Relaxed crystal structures

RaCrSe3 (Pnma), relaxed in PBEsol:
{"group": "Pnma", "cell": {"a": 5.802, "b": 7.039, "c": 11.949}, "sites": [["Ra", "4c", 0.7544, 0.25, 0.5854], ["Cr", "4c", 0.0151, 0.25, 0.2671], ["Se", "4c", 0.2757, 0.25, 0.418], ["Se", "8d", 0.253, 0.495, 0.1668]]}
